Relaxed structures from a DFT study of HN(CH3)2 adsorbed on Co/Si-terminated CoSi(100)

They can include metastable forms and reference structures, such as a clean host or a free molecule. Learned potentials proposed many of the starting structures, and made any amorphous part.

A slab (C2Co48H7NSi48), relaxed in rev-vdW-DF2 with the first 48 atoms held:
106
Lattice="12.4992 0 0 -3.1248 9.3744 0 0 0 25" pbc="T T F"
Co 0 2.219 6
Co 6.25 2.219 6
Co 3.125 5.344 6
Co 9.374 5.344 6
Co 0 8.469 6
Co 6.25 8.469 6
Si 0.983 0 6.055
Si 7.232 0 6.055
Si 4.107 3.125 6.055
Si 10.357 3.125 6.055
Si 0.983 6.25 6.055
Si 7.232 6.25 6.055
Si 4.687 0.58 6.874
Si 10.937 0.58 6.874
Co 2.468 1.562 6.929
Co 8.718 1.562 6.929
Si 1.562 3.704 6.874
Si 7.812 3.704 6.874
Co -0.657 4.687 6.929
Co 5.593 4.687 6.929
Si -1.562 6.829 6.874
Si 4.687 6.829 6.874
Co 2.468 7.812 6.929
Co 8.718 7.812 6.929
Co 4.687 2.468 8.21
Co 10.937 2.468 8.21
Co 1.562 5.593 8.21
Co 7.812 5.593 8.21
Co -1.562 8.718 8.21
Co 4.687 8.718 8.21
Si 0.58 1.562 8.264
Si 6.829 1.562 8.264
Si 3.704 4.687 8.264
Si 9.954 4.687 8.264
Si 0.58 7.812 8.264
Si 6.829 7.812 8.264
Co 5.344 0 9.139
Co 11.594 0 9.139
Si 3.125 0.983 9.084
Si 9.374 0.983 9.084
Co 2.219 3.125 9.139
Co 8.469 3.125 9.139
Si 0 4.107 9.084
Si 6.25 4.107 9.084
Co -0.906 6.25 9.139
Co 5.344 6.25 9.139
Si 3.125 7.232 9.084
Si 9.374 7.232 9.084
Co 0.013 2.23 10.429
Co 6.261 2.215 10.427
Co 3.143 5.339 10.422
Co 9.39 5.341 10.426
Co 0.01 8.461 10.427
Co 6.26 8.467 10.425
Si 0.983 -0.001 10.487
Si 7.232 -0.001 10.493
Si 4.11 3.121 10.495
Si 10.36 3.129 10.497
Si 0.987 6.247 10.483
Si 7.233 6.245 10.49
Si 4.691 0.565 11.304
Si 10.939 0.575 11.305
Co 2.482 1.531 11.31
Co 8.734 1.537 11.315
Si 1.58 3.692 11.301
Si 7.819 3.692 11.304
Co -0.645 4.688 11.347
Co 5.615 4.66 11.314
Si -1.545 6.815 11.329
Si 4.696 6.818 11.303
Co 2.487 7.782 11.305
Co 8.727 7.792 11.296
Co 4.732 2.481 12.611
Co 10.98 2.487 12.615
Co 1.62 5.609 12.592
Co 7.865 5.615 12.613
Co -1.528 8.731 12.606
Co 4.73 8.739 12.61
Si 0.613 1.542 12.848
Si 6.852 1.536 12.846
Si 3.741 4.667 12.845
Si 9.984 4.662 12.833
Si 0.59 7.765 12.802
Si 6.853 7.803 12.836
Co 2.224 3.069 13.404
Co 8.459 3.074 13.411
Co 5.343 6.197 13.408
Si 9.428 7.212 13.428
Co 2.195 9.307 13.409
Co 8.457 9.33 13.415
Si 3.214 0.936 13.476
Si 9.468 0.948 13.484
Si 0.117 4.047 13.466
Si 6.348 4.071 13.48
Si 3.224 7.19 13.465
Co -0.898 6.142 13.56
N -0.861 6.454 15.589
H -1.234 7.411 15.642
H 1.113 7.209 15.718
H 9.708 5.641 15.934
H 0.939 5.481 16.116
C 0.477 6.471 16.224
H -1.433 4.534 16.255
C -1.778 5.572 16.351
H 0.395 6.726 17.294
H -1.796 5.853 17.418

A slab (C2Co48H7NSi48), relaxed in rev-vdW-DF2 with the first 48 atoms held:
106
Lattice="12.4992 0 0 -3.1248 9.3744 0 0 0 25" pbc="T T F"
Co 0 2.219 6
Co 6.25 2.219 6
Co 3.125 5.344 6
Co 9.374 5.344 6
Co 0 8.469 6
Co 6.25 8.469 6
Si 0.983 0 6.055
Si 7.232 0 6.055
Si 4.107 3.125 6.055
Si 10.357 3.125 6.055
Si 0.983 6.25 6.055
Si 7.232 6.25 6.055
Si 4.687 0.58 6.874
Si 10.937 0.58 6.874
Co 2.468 1.562 6.929
Co 8.718 1.562 6.929
Si 1.562 3.704 6.874
Si 7.812 3.704 6.874
Co -0.657 4.687 6.929
Co 5.593 4.687 6.929
Si -1.562 6.829 6.874
Si 4.687 6.829 6.874
Co 2.468 7.812 6.929
Co 8.718 7.812 6.929
Co 4.687 2.468 8.21
Co 10.937 2.468 8.21
Co 1.562 5.593 8.21
Co 7.812 5.593 8.21
Co -1.562 8.718 8.21
Co 4.687 8.718 8.21
Si 0.58 1.562 8.264
Si 6.829 1.562 8.264
Si 3.704 4.687 8.264
Si 9.954 4.687 8.264
Si 0.58 7.812 8.264
Si 6.829 7.812 8.264
Co 5.344 0 9.139
Co 11.594 0 9.139
Si 3.125 0.983 9.084
Si 9.374 0.983 9.084
Co 2.219 3.125 9.139
Co 8.469 3.125 9.139
Si 0 4.107 9.084
Si 6.25 4.107 9.084
Co -0.906 6.25 9.139
Co 5.344 6.25 9.139
Si 3.125 7.232 9.084
Si 9.374 7.232 9.084
Co 0.012 2.211 10.427
Co 6.26 2.216 10.426
Co 3.137 5.34 10.427
Co 9.387 5.356 10.429
Co 0.018 8.464 10.421
Co 6.266 8.466 10.427
Si 0.987 -0.001 10.483
Si 4.107 3.124 10.493
Si 10.358 3.124 10.483
Si 0.986 6.246 10.494
Si 7.234 6.256 10.499
Si 4.108 9.368 10.49
Si 4.696 0.568 11.303
Si 10.959 0.566 11.33
Co 2.486 1.534 11.306
Co 8.729 1.54 11.296
Si 1.566 3.689 11.304
Si 7.815 3.699 11.302
Co -0.642 4.657 11.307
Co 5.609 4.662 11.314
Si -1.543 6.818 11.298
Si 4.695 6.818 11.305
Co 2.491 7.784 11.314
Co 8.725 7.817 11.351
Co 4.729 2.489 12.611
Co 10.973 2.484 12.598
Co 1.607 5.607 12.611
Co 7.854 5.61 12.616
Co -1.507 8.733 12.59
Co 4.743 8.74 12.614
Si 0.589 1.516 12.816
Si 6.854 1.551 12.835
Si 3.728 4.662 12.845
Si 9.989 4.662 12.847
Si 0.615 7.793 12.845
Si 6.863 7.788 12.849
Si 9.443 0.956 13.423
Co 2.195 3.058 13.409
Co 8.46 3.074 13.407
Co -0.901 6.193 13.401
Co 5.335 6.198 13.412
Co 2.218 9.322 13.408
Si 3.224 0.94 13.463
Si 0.09 4.062 13.471
Si 6.343 4.069 13.48
Si 3.224 7.196 13.479
Si 9.49 7.162 13.453
Co 8.478 9.275 13.585
N 11.754 0.069 15.659
H -1.949 8.544 15.786
H 1.163 0.948 15.856
H 11.391 2.137 15.901
H 8.171 8.569 15.94
H 9.949 1.11 16.075
C 0.64 0.039 16.186
C 11.02 1.184 16.302
H 0.635 0.006 17.289
H 11.165 1.164 17.396

A slab (C2Co48H7NSi48), relaxed in rev-vdW-DF2 with the first 48 atoms held:
106
Lattice="12.4992 0 0 -3.1248 9.3744 0 0 0 25" pbc="T T F"
Co 0 2.219 6
Co 6.25 2.219 6
Co 3.125 5.344 6
Co 9.374 5.344 6
Co 0 8.469 6
Co 6.25 8.469 6
Si 0.983 0 6.055
Si 7.232 0 6.055
Si 4.107 3.125 6.055
Si 10.357 3.125 6.055
Si 0.983 6.25 6.055
Si 7.232 6.25 6.055
Si 4.687 0.58 6.874
Si 10.937 0.58 6.874
Co 2.468 1.562 6.929
Co 8.718 1.562 6.929
Si 1.562 3.704 6.874
Si 7.812 3.704 6.874
Co -0.657 4.687 6.929
Co 5.593 4.687 6.929
Si -1.562 6.829 6.874
Si 4.687 6.829 6.874
Co 2.468 7.812 6.929
Co 8.718 7.812 6.929
Co 4.687 2.468 8.21
Co 10.937 2.468 8.21
Co 1.562 5.593 8.21
Co 7.812 5.593 8.21
Co -1.562 8.718 8.21
Co 4.687 8.718 8.21
Si 0.58 1.562 8.264
Si 6.829 1.562 8.264
Si 3.704 4.687 8.264
Si 9.954 4.687 8.264
Si 0.58 7.812 8.264
Si 6.829 7.812 8.264
Co 5.344 0 9.139
Co 11.594 0 9.139
Si 3.125 0.983 9.084
Si 9.374 0.983 9.084
Co 2.219 3.125 9.139
Co 8.469 3.125 9.139
Si 0 4.107 9.084
Si 6.25 4.107 9.084
Co -0.906 6.25 9.139
Co 5.344 6.25 9.139
Si 3.125 7.232 9.084
Si 9.374 7.232 9.084
Co 0.012 2.231 10.429
Co 6.262 2.215 10.427
Co 3.142 5.339 10.422
Co 9.391 5.341 10.427
Co 0.012 8.46 10.427
Co 6.26 8.466 10.425
Si 0.984 -0.001 10.484
Si 4.111 3.121 10.494
Si 10.359 3.131 10.499
Si 0.987 6.249 10.484
Si 7.233 6.244 10.49
Si 4.107 9.373 10.493
Si 4.691 0.564 11.303
Si 10.939 0.575 11.302
Co 2.483 1.531 11.308
Co 8.734 1.538 11.314
Si 1.582 3.693 11.298
Si 7.82 3.693 11.305
Co 5.615 4.66 11.314
Si -1.541 6.816 11.33
Si 4.696 6.818 11.303
Co 2.486 7.783 11.306
Co 8.728 7.79 11.294
Co -0.649 4.692 11.351
Co 4.732 2.481 12.611
Co 10.98 2.486 12.617
Co 1.618 5.609 12.591
Co 7.867 5.616 12.614
Co -1.526 8.734 12.601
Co 4.729 8.739 12.61
Si 0.615 1.538 12.848
Si 6.852 1.537 12.845
Si 3.74 4.668 12.845
Si 9.986 4.662 12.848
Si 0.587 7.765 12.815
Si 6.853 7.801 12.835
Co 2.225 3.068 13.402
Co 8.459 3.073 13.413
Co 5.343 6.197 13.408
Si 9.442 7.207 13.419
Co 2.195 9.307 13.408
Co 8.46 9.324 13.406
Si 3.215 0.936 13.473
Si 9.468 0.945 13.48
Si 0.118 4.036 13.453
Si 6.348 4.071 13.479
Si 3.225 7.19 13.463
Co -0.901 6.147 13.583
H 1.256 5.634 15.744
N -0.761 6.289 15.66
H -1.099 5.357 15.924
H 1.025 7.396 15.858
H -1.385 8.286 15.96
H 9.818 7.073 16.115
C 0.624 6.421 16.171
C -1.626 7.282 16.337
H 0.639 6.363 17.273
H -1.472 7.253 17.429
